Relaxed point defects in GaAsGe2 (Pmn21)

Each is one defect in a periodic cell, named by the atoms that it adds and removes. Nearby atoms may have rearranged, and its site needn't be the most stable one. Unless it was free, the lattice is the bulk crystal's, which may come from another functional.

One interstitial As atom (As13Ga12Ge24, charge -2, atomic moments summing to 0.6 μB), loosely relaxed in r2SCAN:
49
Lattice="0 8.0372 -5.6809 0 8.0372 5.6809 12.0288 0 0" pbc="T T T"
As 1.933 6.983 -4.201
As 6.013 7.044 -4.24
As 10.034 7.043 -4.171
Ge 1.965 4.893 -2.885
Ge 10.023 4.942 -2.893
Ge 5.971 4.972 -2.918
Ga 5.979 9.105 -2.876
Ga 1.971 9.006 -2.772
Ga 10.088 9.282 -2.822
Ge 7.967 5.173 -1.556
Ge 3.974 5.001 -1.498
As 8 9.15 -1.502
Ge 12.001 4.934 -1.445
As 4.011 8.98 -1.389
Ge 0.026 12.874 -1.417
Ge 3.913 13.071 -1.367
Ge 7.867 13.118 -1.447
As 0.028 8.861 -1.272
Ga 7.962 7.155 -0.16
Ge 3.967 2.997 -0.081
Ge 8.045 11.112 -0.067
Ge 11.888 2.966 0.026
Ga 3.999 6.926 0.002
Ge 4.018 11.028 -0.018
Ga 11.968 14.914 -0.031
Ga 8.043 15.022 0.005
Ga 0.029 6.839 0.064
Ge 0.097 10.94 0.055
Ga 3.964 15.011 0.1
As 9.49 1.998 0.311
Ge 7.979 3.809 0.438
Ge 1.966 2.873 1.344
As 9.941 7.063 1.288
Ge 5.888 3.064 1.401
As 5.992 7.013 1.413
Ge 6.047 10.991 1.361
Ge 10.047 10.955 1.38
As 2.031 6.89 1.485
Ge 2.068 10.873 1.457
Ge 9.184 4.979 2.223
Ge 11.029 3.541 2.431
Ga 6.026 9.028 2.831
Ga 10.018 8.951 2.81
Ge 2.02 4.852 2.855
Ge 5.83 5.012 2.888
Ga 2.058 8.906 2.888
As 0.039 8.892 4.222
As 8.032 8.905 4.203
As 4.056 8.941 4.307

Ga in place of one As atom (As11Ga13Ge24, charge +4), loosely relaxed in r2SCAN:
48
Lattice="0 8.0372 -5.6809 0 8.0372 5.6809 12.0288 0 0" pbc="T T T"
As 2.013 6.988 -4.224
As 6.022 7.032 -4.191
As 10.014 7.015 -4.246
Ga 2.35 9.066 -3.04
Ga 9.748 9.077 -3.045
Ge 2.023 4.972 -2.851
Ge 5.985 4.965 -2.891
Ge 9.99 5.046 -2.814
Ga 5.99 9.068 -2.844
Ge 0.004 4.98 -1.489
Ge 7.962 5.024 -1.462
Ge 0.013 13.138 -1.484
Ge 4.041 13.094 -1.457
Ge 7.983 13.118 -1.463
Ge 4.03 5.022 -1.438
As 4.043 9.006 -1.321
As 8.029 9.035 -1.312
Ga 11.019 9.088 -0.612
Ge 4.007 11.097 -0.054
Ge -0.001 3.001 -0.041
Ge 4.018 3.016 -0.034
Ge 7.976 3.027 -0.047
Ga 4.001 6.951 0.031
Ga 7.955 6.952 0.02
Ge 7.994 11.141 -0.029
Ga 4.045 15.03 0.033
Ga 7.981 15.045 0.025
Ga 0.006 15.069 0.049
Ge 0.023 11.343 0.139
Ga 0.007 6.667 0.23
Ge 1.99 3.05 1.363
Ge 6.016 2.991 1.395
Ge 10.03 3.073 1.351
Ge 2.061 10.98 1.412
Ge 5.991 11.008 1.382
Ge 9.977 11.065 1.434
As 5.989 7.042 1.474
As 2.03 7.073 1.492
As 9.941 7.1 1.474
Ge 2.026 4.994 2.829
Ge 6.008 4.99 2.789
Ge 10.02 5.009 2.83
Ga 2.012 9.068 2.921
Ga 6 9.065 2.863
Ga 10.012 9.111 2.924
As 0.004 9.012 4.305
As 4.015 9.01 4.319
As 7.997 9.018 4.308

Ga in place of one As atom (As11Ga13Ge24, charge +1, atomic moments summing to 0.6 μB), relaxed in r2SCAN:
48
Lattice="0 8.0372 -5.6809 0 8.0372 5.6809 12.0288 0 0" pbc="T T T"
As 2.028 7.024 -4.225
As 6.021 7.026 -4.203
As 10.029 7.032 -4.205
Ge 2.018 4.966 -2.888
Ge 10.006 4.975 -2.868
Ge 6.014 4.966 -2.848
Ga 2.086 9.004 -2.801
Ga 9.93 9.037 -2.809
Ga 6.015 9.061 -2.828
Ge 0.003 5.009 -1.489
Ge 4.007 13.082 -1.475
Ge 8.021 13.093 -1.47
Ge 3.999 5.032 -1.444
Ge 8.031 5.049 -1.43
As 4.045 9.02 -1.359
As 7.986 9.031 -1.355
Ga 0.026 9.116 -1.377
Ge 12.02 13.171 -1.449
Ge 11.996 11.15 -0.104
Ge 0.004 3.028 -0.031
Ge 4.01 3.022 -0.022
Ge 8.004 3.019 -0.027
Ga 0.007 6.928 -0.043
Ga 4.025 6.989 0.035
Ga 8.011 6.997 0.045
Ge 3.998 11.086 -0.037
Ge 8.021 11.098 -0.036
Ga 4.03 15.022 0.016
Ga 8.017 15.031 0.035
Ga 0.009 15.077 0.048
Ge 1.968 11.025 1.346
Ge 1.978 2.991 1.411
Ge 6.014 2.979 1.394
Ge 10.049 3.009 1.41
As 2.001 7.065 1.429
As 10.044 7.082 1.422
Ge 6.009 11.028 1.38
Ge 10.032 11.042 1.365
As 6.016 7.04 1.476
Ge 1.981 5.004 2.808
Ge 6.012 4.987 2.809
Ge 10.036 5.032 2.797
Ga 1.982 9.085 2.851
Ga 6.013 9.074 2.872
Ga 10.041 9.094 2.856
As 3.996 9.019 4.297
As 8.034 9.013 4.299
As 12.027 9.026 4.306

Ge in place of one Ga atom (As12Ga11Ge25, charge -1), loosely relaxed in r2SCAN:
48
Lattice="0 8.0372 -5.6809 0 8.0372 5.6809 12.0288 0 0" pbc="T T T"
As 2.018 7.077 -4.231
As 6.017 7.054 -4.207
As 10.016 7.085 -4.227
Ge 2.034 5.002 -2.93
Ge 6.014 4.982 -2.87
Ge 10 5.011 -2.925
Ga 1.908 9.091 -2.775
Ga 6.013 9.083 -2.806
Ga 10.123 9.107 -2.778
Ge 0.008 5.071 -1.561
Ge 4.004 5.039 -1.461
Ge 8.025 5.047 -1.46
Ge 0.002 13.08 -1.471
As 4 9.025 -1.399
As 8.03 9.043 -1.407
Ge 4.042 13.058 -1.407
Ge 7.992 13.078 -1.411
As 12.025 8.867 -1.258
Ge 0.007 3.045 -0.088
Ge 12.024 11.045 -0.107
Ge 4.007 3.037 -0.025
Ge 8.026 3.055 -0.016
Ga 4.02 7.001 0.008
Ga 7.995 7.021 -0.004
Ge 4.021 11.052 -0.008
Ge 8 11.068 -0.013
Ga 0.001 14.999 0.037
Ga 4.018 15.035 0.038
Ga 8.016 15.043 0.04
Ge 12.014 5.936 0.751
Ge 1.995 2.988 1.387
Ge 6.016 2.993 1.387
Ge 10.045 3.007 1.385
Ge 1.979 11.03 1.352
Ge 6.011 11.001 1.409
Ge 10.042 11.036 1.354
As 2.076 7.049 1.498
As 6.008 7.04 1.465
As 9.937 7.067 1.493
Ge 2.058 4.983 2.848
Ge 6.016 4.987 2.824
Ge 9.977 4.999 2.844
Ga 1.991 9.095 2.868
Ga 6.021 9.065 2.889
Ga 10.036 9.105 2.87
As 0.003 8.976 4.294
As 4.007 9.018 4.304
As 8.029 9.032 4.311

As in place of one Ga atom (As13Ga11Ge24, charge -2), relaxed in r2SCAN:
48
Lattice="0 8.0372 -5.6809 0 8.0372 5.6809 12.0288 0 0" pbc="T T T"
As 1.986 7.075 -4.231
As 6.001 7.072 -4.248
As 10.015 7.086 -4.22
Ge 2.023 4.978 -2.952
Ge 6.022 5.008 -2.907
Ge 10.045 5.003 -2.908
Ga 10.072 9.17 -2.855
Ga 1.897 9.12 -2.82
Ga 5.995 9.096 -2.827
Ge 0.041 5.076 -1.528
Ge 4.012 5.051 -1.501
Ge 8.026 5.078 -1.506
Ge 12.017 13.086 -1.476
As 11.971 8.92 -1.382
As 3.969 9.028 -1.431
As 8.023 9.05 -1.428
Ge 4.008 13.051 -1.412
Ge 8.01 13.081 -1.438
Ge 7.978 3.107 -0.053
Ge 12.024 3.105 -0.084
Ge 12.017 11.037 -0.136
Ge 4.011 3.07 -0.048
Ga 4.058 7.01 -0.023
Ga 8.004 7.023 -0.015
Ge 4.036 11.046 -0.017
Ge 8.003 11.074 -0.022
Ga 3.986 15.028 0.029
Ga 8.029 15.04 0.028
Ga 12.009 15.019 0.016
As 0.05 6.5 0.549
Ge 9.994 3.039 1.319
Ge 1.98 11.002 1.318
Ge 2.001 3.005 1.355
Ge 5.999 3.026 1.387
As 6.021 7.052 1.433
Ge 6.021 10.993 1.411
Ge 10.049 11.031 1.351
As 2.276 7.028 1.619
As 9.8 7.082 1.605
Ge 2.032 4.961 2.834
Ge 6.005 5.015 2.825
Ge 9.989 4.994 2.807
Ga 2.023 9.108 2.88
Ga 6.034 9.06 2.889
Ga 10.017 9.122 2.892
As 0.01 9.01 4.296
As 4.023 9.029 4.317
As 8.026 9.049 4.335

As in place of one Ga atom (As13Ga11Ge24, charge -4), loosely relaxed in r2SCAN:
48
Lattice="0 8.0372 -5.6809 0 8.0372 5.6809 12.0288 0 0" pbc="T T T"
As 6.078 7.036 -4.252
As 10.051 7.041 -4.25
As 2.06 7.027 -4.239
Ge 1.926 4.939 -2.906
Ge 6.04 4.949 -2.924
Ge 10.169 4.976 -2.862
Ga 1.926 9.099 -2.866
Ga 6.028 9.11 -2.885
Ga 10.162 9.119 -2.868
Ge 3.991 5.02 -1.564
Ge 8.063 5.018 -1.533
As 4 9.012 -1.476
As 8.051 9.093 -1.488
Ge 4.082 13.062 -1.454
Ge 8.158 13.054 -1.516
Ge 0.084 13.024 -1.43
Ge 0.057 5.469 -1.277
As 0.032 8.765 -1.348
Ga 7.811 7.043 -0.186
Ge 4.023 3.07 -0.068
Ge 0.047 3.198 -0.128
Ga 3.846 6.967 -0.076
Ge 0.058 10.949 -0.123
Ge 4.039 11.027 -0.054
Ga 8.068 15.037 -0.05
Ge 8.039 3.081 -0.003
Ge 8.055 11.091 -0.009
Ga 0.055 15.023 0.013
Ga 4.054 15.01 0.03
Ge 2.01 3.021 1.35
Ge 10.105 3.072 1.347
As 11.432 6.979 1.304
Ge 6.011 3.055 1.362
As 1.941 7.01 1.44
As 5.799 7.054 1.357
Ge 6.037 10.949 1.374
Ge 2.027 10.96 1.354
Ge 10.119 10.972 1.364
As 8.762 7.061 1.966
Ga 10.314 8.879 2.633
Ge 10.239 5.146 2.676
Ge 2.092 5.002 2.817
Ge 6.069 5.05 2.789
Ga 2.084 9.011 2.866
Ga 6.101 9.019 2.882
As 4.081 9.001 4.317
As 0.085 9.059 4.331
As 8.159 9.089 4.288

As in place of one Ga atom (As13Ga11Ge24, charge -3, atomic moments summing to 0.5 μB), loosely relaxed in r2SCAN:
48
Lattice="0 8.0372 -5.6809 0 8.0372 5.6809 12.0288 0 0" pbc="T T T"
As 6.07 7.041 -4.258
As 2.055 7.033 -4.231
As 10.044 7.047 -4.234
Ge 1.957 4.949 -2.913
Ge 6.047 4.971 -2.911
Ge 10.135 4.981 -2.865
Ga 1.936 9.101 -2.862
Ga 6.037 9.09 -2.861
Ga 10.141 9.114 -2.85
Ge 4.002 5.026 -1.548
Ge 8.062 5.021 -1.502
As 3.999 9.022 -1.466
As 8.055 9.073 -1.451
Ge 8.16 13.034 -1.483
Ge 0.076 13.081 -1.468
Ge 4.087 13.064 -1.45
Ge 0.052 5.356 -1.327
As 0.03 8.842 -1.346
Ge 0.023 11.015 -0.153
Ge 0.012 3.141 -0.146
Ge 4.019 3.069 -0.056
Ga 3.876 6.984 -0.076
Ga 7.882 7.031 -0.119
Ge 8.01 3.07 0
Ge 4.035 11.038 -0.046
Ge 8.02 11.081 0.004
Ga 0.041 15.026 0.035
Ga 4.042 15.016 0.026
Ga 8.068 15.042 -0.049
As 11.553 6.962 1.043
Ge 1.987 3.005 1.329
Ge 10.076 3.031 1.333
Ge 1.998 10.987 1.326
Ge 10.1 11.003 1.344
Ge 6.004 3.037 1.383
As 5.833 7.051 1.383
Ge 6.019 10.962 1.401
As 1.986 7.014 1.493
As 8.83 7.058 2.08
Ge 10.214 5.105 2.646
Ga 10.328 8.908 2.572
Ge 2.095 4.971 2.816
Ge 6.08 5.03 2.806
Ga 6.092 9.028 2.904
Ga 2.072 9.055 2.866
As 0.067 9.019 4.296
As 4.063 9.013 4.317
As 8.153 9.097 4.291

As in place of one Ge atom (As13Ga12Ge23, charge -1), loosely relaxed in r2SCAN:
48
Lattice="0 8.0372 -5.6809 0 8.0372 5.6809 12.0288 0 0" pbc="T T T"
As 1.976 7.026 -4.214
As 5.993 7.067 -4.199
As 10.024 7.059 -4.212
Ge 6.018 4.978 -2.894
Ge 10.038 4.996 -2.87
Ge 1.998 4.964 -2.849
Ga 1.972 9.074 -2.831
Ga 5.992 9.094 -2.8
Ga 10.013 9.108 -2.826
Ge 8.015 5.04 -1.472
Ge 4.017 5.05 -1.487
Ge 0.007 5.099 -1.444
As 3.987 9.035 -1.395
As 8.01 9.025 -1.402
As 12.007 9.02 -1.375
Ge 4.009 13.091 -1.448
Ge 7.977 13.133 -1.428
Ge 12.018 13.069 -1.445
As 11.973 2.999 -0.054
Ge 3.987 3.063 -0.04
Ge 8.018 3.056 -0.026
Ga 4.039 6.987 -0.012
Ga 8.024 6.998 0.003
Ge 0.016 11.071 -0.023
Ge 4.009 11.085 -0.034
Ge 8.026 11.094 -0.049
Ga 3.997 15.033 0.049
Ga 12.015 15.01 0.015
Ga 0.009 7.001 0.062
Ga 7.992 15.044 0.07
Ge 1.983 3.022 1.398
Ge 6.003 2.989 1.38
Ge 9.988 3.088 1.449
As 2.049 7.021 1.416
As 10.011 7.041 1.448
Ge 2.02 11.01 1.391
Ge 6.024 11.014 1.364
Ge 10.027 11.022 1.387
As 6.023 7.051 1.451
Ge 1.997 5.01 2.815
Ge 6.008 4.999 2.803
Ga 2.073 9.025 2.82
Ga 10.047 9.054 2.85
Ge 9.985 5.041 2.867
Ga 6.048 9.073 2.877
As 0.063 8.822 4.121
As 4.032 9.015 4.308
As 8.059 9.023 4.314

As in place of one Ge atom (As13Ga12Ge23, charge -3), loosely relaxed in r2SCAN:
48
Lattice="0 8.0372 -5.6809 0 8.0372 5.6809 12.0288 0 0" pbc="T T T"
As 2.033 7.016 -4.177
As 6.001 7.041 -4.214
As 9.97 7.022 -4.165
Ge 2.009 4.917 -2.866
Ge 10.012 4.908 -2.864
Ge 6.012 4.965 -2.867
Ga 1.985 9.072 -2.81
Ga 6.037 9.092 -2.827
Ga 10.082 9.06 -2.785
Ge 4.01 5.029 -1.459
Ge 8.01 5.032 -1.459
Ge 12.011 5.094 -1.463
Ge 4.016 13.086 -1.453
As 4.022 9.048 -1.414
As 8.036 9.052 -1.402
Ge 8.044 13.051 -1.436
As 0.024 9.028 -1.345
Ge 11.967 11.369 -0.357
Ge 0.03 3.102 -0.056
Ge 4.021 3.035 -0.024
Ge 8.042 3.046 -0.023
Ga 4.004 7.017 -0.026
Ga 8.045 7.016 -0.032
Ga 12.018 7.027 0.045
Ge 3.973 11.085 -0.012
Ge 8.016 11.087 0.011
Ga 4.001 15.043 0.012
Ga 8.012 15.023 0.019
Ga 12.013 15.135 0.185
Ge 1.859 11.007 1.3
Ge 10.106 10.984 1.315
Ge 2.007 2.993 1.382
Ge 6.028 2.997 1.388
Ge 10.082 2.964 1.388
As 2.052 7.034 1.428
As 6.019 7.041 1.38
As 9.968 7.013 1.447
Ge 5.989 11.007 1.382
Ge 6.03 5.025 2.801
Ga 6.007 9.04 2.839
Ga 1.992 9.095 2.841
Ge 10.11 4.915 2.93
Ge 1.999 4.964 2.875
Ga 10.019 9.081 2.856
As 0.018 6.175 3.67
As 4.01 9.014 4.274
As 7.998 9.016 4.305
As 12.021 9.077 4.322

As in place of one Ge atom (As25Ga24Ge47, charge +1), relaxed in r2SCAN:
96
Lattice="0 8.0372 -11.3618 0 -8.0372 -11.3618 -12.0288 8.0372 0" pbc="T T T"
As -10.021 7.044 -21.256
Ge -10.016 4.985 -19.913
Ge -6.006 4.989 -19.928
Ga -2.016 1.025 -19.845
Ge -8.007 5.053 -18.502
Ge -4.018 5.053 -18.479
As -4.015 0.982 -18.415
As 0 0.981 -18.431
Ge -4.022 3.04 -17.077
Ge -8.016 3.054 -17.075
Ga -4.017 -1.043 -17.005
Ga 0.001 -1.048 -17
Ge 0 3.007 -17.044
Ga -8.01 6.995 -17.004
Ge -10.021 2.986 -15.666
Ge -6.019 2.988 -15.654
Ge -2.026 2.993 -15.658
Ge -10.002 11.03 -15.658
As -6.015 -0.982 -15.566
As -2.008 -0.99 -15.58
As -10.02 7.047 -15.579
As -6.014 7.056 -15.565
Ge -2.004 -3.052 -14.239
Ga -10.027 1.044 -14.171
Ga -6.015 1.044 -14.159
Ga -1.998 1.032 -14.169
Ge -10.024 4.985 -14.239
Ge -6.014 4.99 -14.233
Ge -2.003 4.985 -14.226
Ga -10.028 9.07 -14.17
Ga -6.014 9.082 -14.157
Ge -4.006 -2.984 -12.825
Ge 0 -2.989 -12.828
Ge 0.001 5.047 -12.816
Ge -8.022 5.054 -12.825
Ge -4.012 5.055 -12.821
As 0.001 -7.061 -12.739
As -8.026 0.985 -12.732
As -4.003 0.989 -12.734
As 0.001 0.989 -12.736
As -8.026 9.027 -12.733
As -4.003 9.022 -12.732
Ge -4.006 -4.982 -11.397
Ge 0.001 -4.993 -11.41
Ge 0.001 3.047 -11.391
Ge -8.021 3.056 -11.397
Ge -4.011 3.054 -11.398
Ge -8.017 11.092 -11.398
Ga -8.016 -1.04 -11.325
Ga -4.009 -1.044 -11.328
Ga -12.027 6.993 -11.338
Ga -8.017 6.994 -11.328
Ga -4.011 6.996 -11.324
Ga -12.027 15.03 -11.323
Ge -1.99 -5.077 -9.986
Ge -10.037 2.96 -9.986
Ge -6.017 2.984 -9.985
Ge -2.008 2.992 -9.986
Ge -10.019 11.028 -9.985
Ge -6.01 11.022 -9.984
As -6.01 -0.981 -9.896
As -1.993 -0.976 -9.889
As -2.005 7.044 -9.896
As -10.034 7.059 -9.889
As -6.018 7.056 -9.895
Ge -2.042 -3.054 -8.579
Ge -9.986 4.982 -8.578
Ge -6.022 4.989 -8.567
Ge -2.011 4.985 -8.552
Ga -10.011 1.025 -8.482
Ga -6.014 1.043 -8.488
Ga -2.02 1.055 -8.486
Ga -10.01 9.089 -8.487
Ga -6.016 9.081 -8.488
As 0 -2.994 -7.138
As -8.012 0.982 -7.052
As -4.015 0.991 -7.05
As -0.001 0.993 -7.077
Ge 0.001 5.046 -7.145
Ge -8.009 5.053 -7.117
Ge -4.021 5.053 -7.14
As -8.015 9.028 -7.051
Ge -8.005 3.04 -5.714
Ge 0.001 3.047 -5.707
Ge -4.012 3.054 -5.714
Ga -4.022 -1.029 -5.643
Ga -0.003 -0.983 -5.616
Ga -8.008 7.007 -5.644
Ge -6.009 2.988 -4.291
Ge -2.007 2.986 -4.304
As -2.015 -0.997 -4.215
As -10.017 7.039 -4.217
Ge -10.025 4.986 -2.865
Ge -6.014 4.991 -2.871
Ga -2 1.045 -2.808
Ge -8.016 5.056 -1.459

Ge in place of one Ga atom (As24Ga23Ge49, charge +1), relaxed in r2SCAN:
96
Lattice="0 8.0372 -11.3618 0 -8.0372 -11.3618 -12.0288 8.0372 0" pbc="T T T"
As -10.016 7.044 -21.258
Ge -10.022 4.988 -19.914
Ge -6.01 4.98 -19.917
Ga -2.009 1.023 -19.839
Ge -8.016 5.049 -18.506
Ge -4.006 5.051 -18.505
As -4.016 0.977 -18.415
As 0.001 0.976 -18.416
Ge -8.024 3.048 -17.081
Ge -4.004 3.04 -17.08
Ge 0.001 3.031 -17.067
Ga 0.001 -1.05 -17.012
Ga -4.02 -1.048 -17.009
Ga -8.008 6.99 -17.008
Ge -10.025 2.974 -15.657
Ge -6.015 2.979 -15.672
Ge -2.003 2.981 -15.657
Ge -10.025 11.019 -15.657
As -6.017 -0.989 -15.575
As -2.006 -0.992 -15.584
As -10.022 7.047 -15.583
As -6.011 7.047 -15.574
Ge -2.029 -3.045 -14.242
Ga -10.019 1.031 -14.162
Ga -6.022 1.039 -14.174
Ga -2.035 1.024 -14.175
Ge -9.999 4.993 -14.242
Ge -6.01 4.98 -14.246
Ge -2.008 4.982 -14.233
Ga -9.996 9.062 -14.173
Ga -6.01 9.076 -14.174
Ge -4.023 -3.002 -12.823
Ge 0 -3.043 -12.847
Ge -8.006 5.037 -12.822
Ge -4.014 5.048 -12.824
Ge 0 5.042 -12.826
As 0 -7.058 -12.738
As -8.017 0.978 -12.733
As -4.021 0.988 -12.734
As -0.001 0.986 -12.742
As -8.01 9.026 -12.734
As -4.012 9.016 -12.735
Ge -4.014 -5 -11.395
Ge 0.001 -5.017 -11.365
Ga -4.024 -1.049 -11.354
Ge -8.015 3.039 -11.396
Ge -4.014 3.051 -11.396
Ge 0.001 3.053 -11.371
Ga -8.005 6.99 -11.353
Ge -8.015 11.089 -11.396
Ge 0 -1.056 -11.339
Ga -8.006 -1.048 -11.326
Ga -4.022 6.991 -11.326
Ga 0 6.987 -11.318
Ge -2.015 -5.074 -9.977
Ge -10.013 2.964 -9.977
Ge -6.014 2.98 -9.978
Ge -2.013 2.989 -9.981
Ge -10.015 11.027 -9.98
Ge -6.015 11.017 -9.978
As -6.001 -0.99 -9.886
As -2.006 -0.992 -9.894
As -10.023 7.047 -9.894
As -6.028 7.047 -9.886
As -2.012 7.044 -9.896
Ge -1.992 -3.079 -8.552
Ge -10.037 4.959 -8.552
Ge -6.018 4.98 -8.555
Ge -2.006 4.986 -8.552
Ga -10.018 1.023 -8.477
Ga -6.011 1.039 -8.482
Ga -1.989 1.061 -8.476
Ga -10.042 9.1 -8.475
Ga -6.022 9.075 -8.483
Ge 0 -3.001 -7.126
As -8.014 0.978 -7.052
As -4.002 0.975 -7.055
Ge -4.012 5.048 -7.144
Ge 0 5.042 -7.142
Ge -8.022 5.051 -7.143
As -8.029 9.012 -7.055
As -0.001 0.981 -7.037
Ge -8.024 3.041 -5.718
Ge -4.005 3.048 -5.72
Ge 0.001 3.05 -5.706
Ga 0 -1.052 -5.637
Ga -4.006 -1.048 -5.643
Ga -8.021 6.99 -5.643
Ge -6.014 2.98 -4.31
Ge -2.003 2.974 -4.295
As -2.004 -0.993 -4.21
As -10.025 7.044 -4.211
Ge -10.021 4.983 -2.871
Ge -6.018 4.98 -2.885
Ga -2.008 1.032 -2.801
Ge -8.014 5.048 -1.463

Ga in place of one Ge atom (As24Ga25Ge47, charge -1), relaxed in r2SCAN:
96
Lattice="0 8.0372 -11.3618 0 -8.0372 -11.3618 -12.0288 8.0372 0" pbc="T T T"
As -10.03 7.061 -21.259
Ga -2.024 1.068 -19.854
Ge -10.027 4.993 -19.922
Ge -6.018 4.982 -19.922
Ge -8.02 5.049 -18.506
Ge -4.016 5.051 -18.502
As -4.024 0.98 -18.413
As 0 0.986 -18.431
Ge -8.024 3.047 -17.075
Ge -4.015 3.046 -17.076
Ge 0 3.042 -17.081
Ga -4.018 -1.04 -17.009
Ga -12.027 7.001 -17.019
Ga -8.01 6.996 -17.01
Ge -10.024 2.985 -15.653
Ge -6.017 2.986 -15.658
Ge -2.005 2.981 -15.664
Ge -10.023 11.018 -15.665
As -6.014 -0.989 -15.568
As -2.01 -0.985 -15.591
As -6.015 7.049 -15.568
As -10.017 7.051 -15.59
Ge -1.986 -3.038 -14.236
Ga -10.047 1.027 -14.166
Ga -6.021 1.04 -14.16
Ga -2.002 1.035 -14.17
Ge -10.044 4.998 -14.235
Ge -6.019 4.986 -14.226
Ge -2.003 4.986 -14.241
Ga -10.026 9.072 -14.172
Ga -6.009 9.08 -14.161
Ge -3.999 -2.999 -12.822
Ge -0.001 -3.027 -12.812
Ge -8.03 5.039 -12.822
Ge -4.006 5.049 -12.822
Ge -0.001 5.045 -12.817
As -0.001 -7.057 -12.743
As -8.028 0.994 -12.736
As -4.009 0.98 -12.735
As 0.001 0.978 -12.733
As -8.021 9.019 -12.735
As -4.003 9.031 -12.736
Ge -4.01 -4.989 -11.372
Ga -0.003 -5.003 -11.403
Ge -8.019 3.048 -11.373
Ge -3.995 3.046 -11.398
Ge 0 3.042 -11.405
Ga -12.026 6.967 -11.359
Ga -0.001 7.004 -11.352
Ge -8.034 11.084 -11.397
Ga -4.002 -1.052 -11.328
Ga -8.025 -1.035 -11.331
Ga -8.024 6.986 -11.329
Ga -4.004 7.002 -11.332
Ge -1.985 -5.053 -10.001
Ge -10.046 2.987 -10.005
Ge -6 2.984 -9.991
Ge -1.996 2.983 -9.98
Ge -10.033 11.02 -9.979
Ge -6.03 11.021 -9.991
As -6.015 -0.989 -9.901
As -1.995 -1.002 -9.898
As -10.031 7.036 -9.898
As -6.014 7.048 -9.901
As -2 7.061 -9.897
Ge -2.019 -3.075 -8.558
Ge -10.01 4.962 -8.558
Ge -6.011 4.983 -8.559
Ge -2.003 4.993 -8.561
Ga -6.009 1.041 -8.492
Ga -2.001 1.027 -8.495
Ga -10.006 1.07 -8.496
Ga -10.027 9.064 -8.495
Ga -6.023 9.078 -8.492
Ge 0 -2.998 -7.154
As -8.007 0.98 -7.053
As -4.006 0.983 -7.057
As 0 0.981 -7.056
Ge -4.009 5.049 -7.144
Ge 0 5.043 -7.139
Ge -8.013 5.051 -7.14
As -8.024 9.02 -7.056
Ga -0.001 -1.055 -5.657
Ge -8.013 3.046 -5.715
Ge -4.003 3.047 -5.714
Ge 0 3.043 -5.709
Ga -4.019 -1.047 -5.647
Ga -8.01 6.99 -5.647
Ge -6.01 2.987 -4.298
Ge -2.004 2.984 -4.291
As -2.01 -0.992 -4.227
As -10.02 7.045 -4.227
Ge -10.026 4.985 -2.879
Ge -6.01 4.986 -2.865
Ga -1.983 1.027 -2.803
Ge -8.023 5.05 -1.46

Ge in place of one As atom (As23Ga24Ge49, charge -1), relaxed in r2SCAN:
96
Lattice="0 8.0372 -11.3618 0 -8.0372 -11.3618 -12.0288 8.0372 0" pbc="T T T"
As -10.009 7.065 -21.26
Ge -10.035 5.004 -19.913
Ge -6.015 5 -19.909
Ga -1.971 1.04 -19.814
Ge -0.001 -2.961 -18.476
Ge -8.025 5.065 -18.5
Ge -4.006 5.053 -18.499
As -4.021 0.995 -18.425
Ge -0.002 0.986 -18.421
Ge -4.002 3.049 -17.071
Ge -0.001 3.015 -17.089
Ge -8.024 3.06 -17.074
Ga -4.003 -1.022 -17.005
Ga -0.002 -0.981 -17.022
Ga -8.029 7.013 -17.004
Ge -10.028 2.993 -15.656
Ge -6.014 2.996 -15.664
Ge -1.989 3.001 -15.659
Ge -10.041 11.037 -15.66
As -6.017 -0.976 -15.579
As -2 -0.992 -15.567
As -10.032 7.044 -15.568
As -6.014 7.06 -15.58
Ge -2.01 -3.044 -14.225
Ga -10.026 1.046 -14.163
Ga -2.009 1.047 -14.173
Ga -6.015 1.051 -14.166
Ge -10.022 4.993 -14.225
Ge -6.016 4.997 -14.238
Ge -2.013 4.99 -14.225
Ga -10.024 9.083 -14.173
Ga -6.016 9.087 -14.166
Ge -4.017 -2.982 -12.819
Ge -0.001 -2.994 -12.81
Ge -8.014 5.055 -12.819
Ge -4.019 5.062 -12.817
Ge -0.002 5.061 -12.815
As -0.002 -7.048 -12.731
As -8.016 0.996 -12.731
As -4.012 0.993 -12.729
As -0.002 0.989 -12.734
As -8.021 9.032 -12.73
As -4.015 9.034 -12.731
Ge -4.017 -4.973 -11.389
Ge 0 -4.99 -11.376
Ge -8.013 3.063 -11.389
Ge -4.008 3.06 -11.389
Ge -0.001 3.054 -11.394
Ge -8.021 11.098 -11.389
Ga -8.013 -1.037 -11.324
Ga -4.01 -1.037 -11.322
Ga 0 -1.039 -11.325
Ga -8.023 7.001 -11.324
Ga -4.018 7.001 -11.323
Ga 0 7.001 -11.313
Ge -2.02 -5.07 -9.974
Ge -10.009 2.966 -9.973
Ge -6.009 2.996 -9.972
Ge -2.001 2.997 -9.972
Ge -10.028 11.034 -9.974
Ge -6.02 11.031 -9.97
As -6.01 -0.97 -9.886
As -2.004 -0.989 -9.888
As -10.027 7.05 -9.887
As -6.022 7.063 -9.888
As -2.02 7.065 -9.898
Ge -1.998 -3.06 -8.551
Ge -10.032 4.977 -8.551
Ge -1.996 5.005 -8.551
Ga -10.06 1.039 -8.45
Ga -1.994 1.045 -8.485
Ga -6.003 1.054 -8.47
Ge -6.016 4.999 -8.546
Ga -10.038 9.083 -8.485
Ga -6.027 9.087 -8.472
Ge -0.001 -2.999 -7.116
As -8.01 0.994 -7.062
Ge -8.025 5.052 -7.136
Ge -4.005 5.066 -7.137
As -8.037 9.032 -7.051
As -3.994 0.995 -7.05
As -0.001 0.988 -7.041
Ga 0.001 -1.046 -5.652
Ge -8.026 3.048 -5.708
Ge -4.006 3.061 -5.711
Ge 0 3.06 -5.721
Ga -4.005 -1.036 -5.645
Ga -8.025 7.002 -5.646
Ge -6.016 2.996 -4.301
Ge -2.001 2.994 -4.295
As -2.002 -0.984 -4.208
As -10.028 7.053 -4.207
Ge -10.019 4.989 -2.864
Ge -6.014 4.998 -2.877
Ga -2.006 1.047 -2.803
Ge -8.013 5.062 -1.457
